Relaxed structures from a DFT study of atomic Si adsorbed on Ir(111)

They can include metastable forms and reference structures, such as a clean host or a free molecule. Learned potentials proposed many of the starting structures, and made any amorphous part.

A slab (Ir96Si), relaxed in rev-vdW-DF2 with the first 64 atoms held:
97
Lattice="10.9144 0 0 -5.4572 9.4522 0 0 0 25" pbc="T T F"
Ir 1.364 0.788 6
Ir 4.093 0.788 6
Ir 6.822 0.788 6
Ir 9.55 0.788 6
Ir 0 3.151 6
Ir 2.729 3.151 6
Ir 5.457 3.151 6
Ir 8.186 3.151 6
Ir -1.364 5.514 6
Ir 1.364 5.514 6
Ir 4.093 5.514 6
Ir 6.822 5.514 6
Ir -2.729 7.877 6
Ir 0 7.877 6
Ir 2.729 7.877 6
Ir 5.457 7.877 6
Ir 0 0 8.228
Ir 2.729 0 8.228
Ir 5.457 0 8.228
Ir 8.186 0 8.228
Ir -1.364 2.363 8.228
Ir 1.364 2.363 8.228
Ir 4.093 2.363 8.228
Ir 6.822 2.363 8.228
Ir -2.729 4.726 8.228
Ir 0 4.726 8.228
Ir 2.729 4.726 8.228
Ir 5.457 4.726 8.228
Ir -4.093 7.089 8.228
Ir -1.364 7.089 8.228
Ir 1.364 7.089 8.228
Ir 4.093 7.089 8.228
Ir 0 1.575 10.456
Ir 2.729 1.575 10.456
Ir 5.457 1.575 10.456
Ir 8.186 1.575 10.456
Ir -1.364 3.938 10.456
Ir 1.364 3.938 10.456
Ir 4.093 3.938 10.456
Ir 6.822 3.938 10.456
Ir -2.729 6.301 10.456
Ir 0 6.301 10.456
Ir 2.729 6.301 10.456
Ir 5.457 6.301 10.456
Ir -4.093 8.665 10.456
Ir -1.364 8.665 10.456
Ir 1.364 8.665 10.456
Ir 4.093 8.665 10.456
Ir 1.364 0.788 12.684
Ir 4.093 0.788 12.684
Ir 6.822 0.788 12.684
Ir 9.55 0.788 12.684
Ir 0 3.151 12.684
Ir 2.729 3.151 12.684
Ir 5.457 3.151 12.684
Ir 8.186 3.151 12.684
Ir -1.364 5.514 12.684
Ir 1.364 5.514 12.684
Ir 4.093 5.514 12.684
Ir 6.822 5.514 12.684
Ir -2.729 7.877 12.684
Ir 0 7.877 12.684
Ir 2.729 7.877 12.684
Ir 5.457 7.877 12.684
Ir -1.362 2.362 14.901
Ir 1.369 2.366 14.898
Ir 4.099 2.362 14.904
Ir 6.827 2.357 14.895
Ir -2.721 4.725 14.895
Ir 0.018 4.733 14.908
Ir 2.726 4.732 14.902
Ir 5.461 4.724 14.897
Ir -4.089 7.084 14.904
Ir -1.35 7.091 14.902
Ir 1.368 7.087 14.911
Ir 4.087 7.089 14.902
Ir -2.724 9.449 14.902
Ir 0.005 9.439 14.902
Ir 2.732 9.433 14.908
Ir 5.457 9.446 14.898
Ir 0.012 1.569 17.08
Ir 2.741 1.57 17.081
Ir 5.471 1.577 17.081
Ir 8.203 1.578 17.084
Ir -1.358 3.922 17.084
Ir 1.378 3.905 17.08
Ir 4.113 3.921 17.085
Ir 6.837 3.929 17.078
Ir -2.723 6.288 17.081
Ir -0.061 6.257 17.148
Ir 5.482 6.293 17.085
Ir -4.083 8.656 17.081
Ir -1.377 8.672 17.079
Ir 1.372 8.74 17.148
Ir 4.129 8.67 17.08
Ir 2.824 6.247 17.15
Si 1.392 7.073 18.829

A slab (Ir96Si), relaxed in rev-vdW-DF2 with the first 64 atoms held:
97
Lattice="10.9144 0 0 -5.4572 9.4522 0 0 0 25" pbc="T T F"
Ir 1.364 0.788 6
Ir 4.093 0.788 6
Ir 6.822 0.788 6
Ir 9.55 0.788 6
Ir 0 3.151 6
Ir 2.729 3.151 6
Ir 5.457 3.151 6
Ir 8.186 3.151 6
Ir -1.364 5.514 6
Ir 1.364 5.514 6
Ir 4.093 5.514 6
Ir 6.822 5.514 6
Ir -2.729 7.877 6
Ir 0 7.877 6
Ir 2.729 7.877 6
Ir 5.457 7.877 6
Ir 0 0 8.228
Ir 2.729 0 8.228
Ir 5.457 0 8.228
Ir 8.186 0 8.228
Ir -1.364 2.363 8.228
Ir 1.364 2.363 8.228
Ir 4.093 2.363 8.228
Ir 6.822 2.363 8.228
Ir -2.729 4.726 8.228
Ir 0 4.726 8.228
Ir 2.729 4.726 8.228
Ir 5.457 4.726 8.228
Ir -4.093 7.089 8.228
Ir -1.364 7.089 8.228
Ir 1.364 7.089 8.228
Ir 4.093 7.089 8.228
Ir 0 1.575 10.456
Ir 2.729 1.575 10.456
Ir 5.457 1.575 10.456
Ir 8.186 1.575 10.456
Ir -1.364 3.938 10.456
Ir 1.364 3.938 10.456
Ir 4.093 3.938 10.456
Ir 6.822 3.938 10.456
Ir -2.729 6.301 10.456
Ir 0 6.301 10.456
Ir 2.729 6.301 10.456
Ir 5.457 6.301 10.456
Ir -4.093 8.665 10.456
Ir -1.364 8.665 10.456
Ir 1.364 8.665 10.456
Ir 4.093 8.665 10.456
Ir 1.364 0.788 12.684
Ir 4.093 0.788 12.684
Ir 6.822 0.788 12.684
Ir 9.55 0.788 12.684
Ir 0 3.151 12.684
Ir 2.729 3.151 12.684
Ir 5.457 3.151 12.684
Ir 8.186 3.151 12.684
Ir -1.364 5.514 12.684
Ir 1.364 5.514 12.684
Ir 4.093 5.514 12.684
Ir 6.822 5.514 12.684
Ir -2.729 7.877 12.684
Ir 0 7.877 12.684
Ir 2.729 7.877 12.684
Ir 5.457 7.877 12.684
Ir 5.452 0.003 14.88
Ir 1.368 2.361 14.902
Ir 4.096 2.362 14.903
Ir 6.827 2.353 14.902
Ir 9.553 2.352 14.902
Ir -2.725 4.724 14.894
Ir 0.011 4.729 14.902
Ir 2.734 4.72 14.877
Ir 5.456 4.728 14.902
Ir -1.353 7.089 14.902
Ir 1.379 7.094 14.919
Ir 4.087 7.093 14.918
Ir 6.819 7.089 14.902
Ir -2.727 9.45 14.903
Ir 2.732 9.437 14.919
Ir -5.45 9.45 14.877
Ir 0.013 1.565 17.076
Ir 2.738 1.57 17.079
Ir 5.469 1.567 17.075
Ir 8.196 1.603 17.084
Ir -1.348 3.929 17.079
Ir 1.379 3.933 17.076
Ir 4.102 3.932 17.075
Ir 6.833 3.93 17.077
Ir -2.716 6.295 17.077
Ir -0.019 6.279 17.084
Ir 5.498 6.278 17.087
Ir -4.083 8.66 17.075
Ir -1.352 8.659 17.075
Ir 2.743 6.264 17.161
Ir 1.346 8.675 17.168
Ir 4.133 8.671 17.161
Si 2.738 7.872 18.921
